Relaxed structures: Fm-3m VH2(111) on Fm-3m BaTe(100)

10 cells of VH2(111) on 3 of BaTe(100), with [1-21] along [011]; the film is strained by +0.7% and −3.1% in the plane and +0.6% along its normal. The learned potential PET-MAD placed the film on the substrate, for up to three pairs of terminations. DFT then relaxed up to 6 Å on each side of the interface, with the rest of the substrate held and the rest of the film rigid, and the same atoms of each slab alone.

The interface (18 Ba, 80 H, 18 Te and 40 V atoms), relaxed in r2SCAN+rVV10:
156
Lattice="4.9642 0 0 0 14.8927 0 0 0 43.2" pbc="T T F"
Te 0.005 0.005 7.217
Te 0.005 4.969 7.217
Te 0.005 9.933 7.217
Ba 2.488 2.485 7.296
Ba 2.488 7.449 7.296
Ba 2.488 12.414 7.296
Ba 0.006 0.006 10.697
Te 2.486 2.488 10.718
Ba 0.006 4.97 10.697
Te 2.486 7.453 10.718
Ba 0.006 9.934 10.697
Te 2.486 12.417 10.718
Te 0 0 14.22
Ba 2.482 2.482 14.22
Te 0 4.964 14.22
Ba 2.482 7.446 14.22
Te 0 9.928 14.22
Ba 2.482 12.411 14.22
Ba 0 0 17.73
Te 2.482 2.482 17.73
Ba 0 4.964 17.73
Te 2.482 7.446 17.73
Ba 0 9.928 17.73
Te 2.482 12.411 17.73
Te 4.953 0 21.236
Ba 2.47 2.481 21.243
Te 4.952 4.961 21.236
Ba 2.473 7.431 21.235
Te 4.956 9.927 21.227
Ba 2.473 12.423 21.234
Te 2.457 2.479 24.744
Ba 4.951 4.979 24.75
Te 2.468 7.421 24.72
Ba 4.928 9.926 24.688
Te 2.468 12.43 24.719
Ba 4.951 14.871 24.75
H 3.432 5.406 27.199
H 3.432 14.441 27.199
H 0.836 0.953 27.287
H 0.836 4.002 27.287
H 0.788 6.911 27.252
H 3.44 8.515 27.299
H 0.878 9.924 27.299
H 3.44 11.333 27.299
H 0.788 12.936 27.252
H 3.431 2.477 27.406
V 2.551 6.962 27.875
V 2.551 12.885 27.875
V 2.55 0.991 28.055
V 2.551 3.964 28.055
V 0.057 5.452 28.144
V 0.09 8.43 28.142
V 2.561 9.924 28.138
V 0.09 11.418 28.142
V 0.058 14.396 28.144
V 0.103 2.477 28.155
H 1.786 2.477 28.642
H 1.773 5.488 28.602
H 4.191 6.948 28.633
H 1.785 8.403 28.621
H 1.785 11.444 28.621
H 4.191 12.9 28.633
H 1.773 14.36 28.602
H 4.223 0.992 28.682
H 4.223 3.962 28.682
H 4.251 9.924 28.698
H 2.543 0.982 29.829
H 2.543 3.972 29.829
H 2.549 6.942 29.759
H 2.549 12.905 29.758
H 0.05 2.477 29.892
H 0.061 5.458 29.882
H 0.061 8.433 29.881
H 2.552 9.924 29.876
H 0.061 11.414 29.881
H 0.061 14.389 29.883
V 4.213 0.986 30.49
V 1.733 2.477 30.465
V 4.213 3.969 30.49
V 1.751 5.463 30.455
V 4.21 6.946 30.467
V 1.746 8.422 30.459
V 4.228 9.924 30.502
V 1.746 11.425 30.459
V 4.21 12.901 30.467
V 1.751 14.384 30.455
H 0.933 0.979 31.094
H 3.402 2.478 31.09
H 0.933 3.975 31.094
H 3.411 5.46 31.09
H 0.925 6.941 31.087
H 3.412 8.432 31.091
H 0.947 9.924 31.097
H 3.412 11.415 31.091
H 0.925 12.906 31.087
H 3.411 14.387 31.09
H 4.2 0.987 32.288
H 1.718 2.477 32.288
H 4.2 3.966 32.288
H 1.718 5.455 32.288
H 4.2 6.944 32.288
H 1.718 8.434 32.288
H 4.2 9.923 32.288
H 1.718 11.412 32.288
H 4.2 12.902 32.288
H 1.718 14.391 32.288
V 0.91 0.988 32.902
V 3.392 2.478 32.902
V 0.91 3.967 32.902
V 3.392 5.456 32.902
V 0.91 6.946 32.902
V 3.392 8.435 32.902
V 0.91 9.924 32.902
V 3.392 11.413 32.902
V 0.91 12.903 32.902
V 3.392 14.392 32.902
H 2.589 0.987 33.527
H 0.107 2.476 33.527
H 2.589 3.965 33.527
H 0.107 5.454 33.527
H 2.589 6.944 33.527
H 0.107 8.433 33.527
H 2.589 9.922 33.527
H 0.107 11.412 33.527
H 2.589 12.901 33.527
H 0.107 14.39 33.527
H 0.907 0.981 34.72
H 3.389 2.47 34.72
H 0.907 3.959 34.72
H 3.389 5.448 34.72
H 0.907 6.938 34.72
H 3.389 8.427 34.72
H 0.907 9.916 34.72
H 3.389 11.405 34.72
H 0.907 12.895 34.72
H 3.389 14.384 34.72
V 2.59 0.981 35.273
V 0.108 2.47 35.273
V 2.59 3.96 35.273
V 0.108 5.449 35.273
V 2.59 6.938 35.273
V 0.108 8.428 35.273
V 2.59 9.917 35.273
V 0.108 11.406 35.273
V 2.59 12.895 35.273
V 0.108 14.385 35.273
H 4.254 0.98 36.065
H 1.772 2.469 36.065
H 4.254 3.959 36.065
H 1.772 5.448 36.065
H 4.254 6.937 36.065
H 1.772 8.427 36.065
H 4.254 9.916 36.065
H 1.772 11.405 36.065
H 4.254 12.894 36.065
H 1.772 14.384 36.065

The strained slab of Fm-3m VH2(111) alone (80 H and 40 V atoms), relaxed in r2SCAN+rVV10:
120
Lattice="4.9642 0 0 0 14.8927 0 0 0 22.4" pbc="T T F"
H 0.89 0.993 6.756
H 3.372 2.482 6.756
H 0.89 3.971 6.756
H 3.372 5.461 6.756
H 0.89 6.95 6.756
H 3.372 8.439 6.756
H 0.89 9.928 6.756
H 3.372 11.418 6.756
H 0.89 12.907 6.756
H 3.372 14.396 6.756
V 2.56 0.993 7.598
V 0.079 2.482 7.598
V 2.56 3.972 7.598
V 0.078 5.461 7.598
V 2.56 6.95 7.598
V 0.078 8.439 7.598
V 2.561 9.929 7.598
V 0.078 11.418 7.598
V 2.56 12.907 7.598
V 0.078 14.397 7.598
H 4.243 0.993 8.156
H 1.761 2.482 8.156
H 4.243 3.971 8.156
H 1.761 5.461 8.156
H 4.243 6.95 8.156
H 1.761 8.439 8.156
H 4.243 9.928 8.156
H 1.761 11.418 8.156
H 4.243 12.907 8.156
H 1.76 14.396 8.155
H 2.552 0.993 9.353
H 0.069 2.482 9.353
H 2.552 3.972 9.353
H 0.069 5.461 9.353
H 2.552 6.95 9.353
H 0.07 8.44 9.353
H 2.552 9.929 9.353
H 0.07 11.418 9.353
H 2.552 12.907 9.353
H 0.07 14.397 9.353
V 4.231 0.993 9.98
V 1.748 2.483 9.98
V 4.231 3.972 9.98
V 1.748 5.461 9.98
V 4.231 6.95 9.98
V 1.748 8.44 9.98
V 4.231 9.929 9.98
V 1.748 11.418 9.98
V 4.231 12.907 9.98
V 1.749 14.397 9.98
H 0.939 0.994 10.6
H 3.421 2.483 10.599
H 0.939 3.972 10.6
H 3.421 5.462 10.6
H 0.939 6.951 10.6
H 3.421 8.44 10.6
H 0.939 9.929 10.599
H 3.421 11.419 10.6
H 0.939 12.908 10.6
H 3.421 14.397 10.6
H 4.209 0.994 11.796
H 1.727 2.483 11.796
H 4.209 3.973 11.796
H 1.727 5.462 11.796
H 4.209 6.951 11.796
H 1.727 8.441 11.796
H 4.209 9.93 11.796
H 1.727 11.419 11.796
H 4.209 12.908 11.796
H 1.727 14.398 11.796
V 0.919 0.995 12.41
V 3.402 2.485 12.41
V 0.919 3.974 12.41
V 3.402 5.463 12.41
V 0.919 6.952 12.41
V 3.402 8.441 12.41
V 0.919 9.931 12.41
V 3.402 11.42 12.41
V 0.919 12.909 12.41
V 3.402 14.399 12.41
H 2.598 0.993 13.035
H 0.116 2.483 13.035
H 2.598 3.972 13.035
H 0.116 5.461 13.035
H 2.598 6.95 13.035
H 0.116 8.44 13.035
H 2.598 9.929 13.035
H 0.116 11.418 13.035
H 2.598 12.908 13.035
H 0.116 14.397 13.035
H 0.916 0.987 14.228
H 3.398 2.477 14.228
H 0.916 3.966 14.228
H 3.398 5.455 14.228
H 0.916 6.944 14.228
H 3.398 8.434 14.228
H 0.916 9.923 14.228
H 3.398 11.412 14.228
H 0.916 12.902 14.228
H 3.398 14.391 14.228
V 2.599 0.988 14.781
V 0.117 2.477 14.781
V 2.599 3.966 14.781
V 0.117 5.456 14.781
V 2.599 6.945 14.781
V 0.117 8.434 14.781
V 2.599 9.924 14.781
V 0.117 11.413 14.781
V 2.599 12.902 14.781
V 0.117 14.391 14.781
H 4.263 0.987 15.573
H 1.781 2.476 15.573
H 4.263 3.965 15.573
H 1.781 5.455 15.573
H 4.263 6.944 15.573
H 1.781 8.433 15.573
H 4.263 9.923 15.573
H 1.781 11.412 15.573
H 4.263 12.901 15.573
H 1.781 14.39 15.573
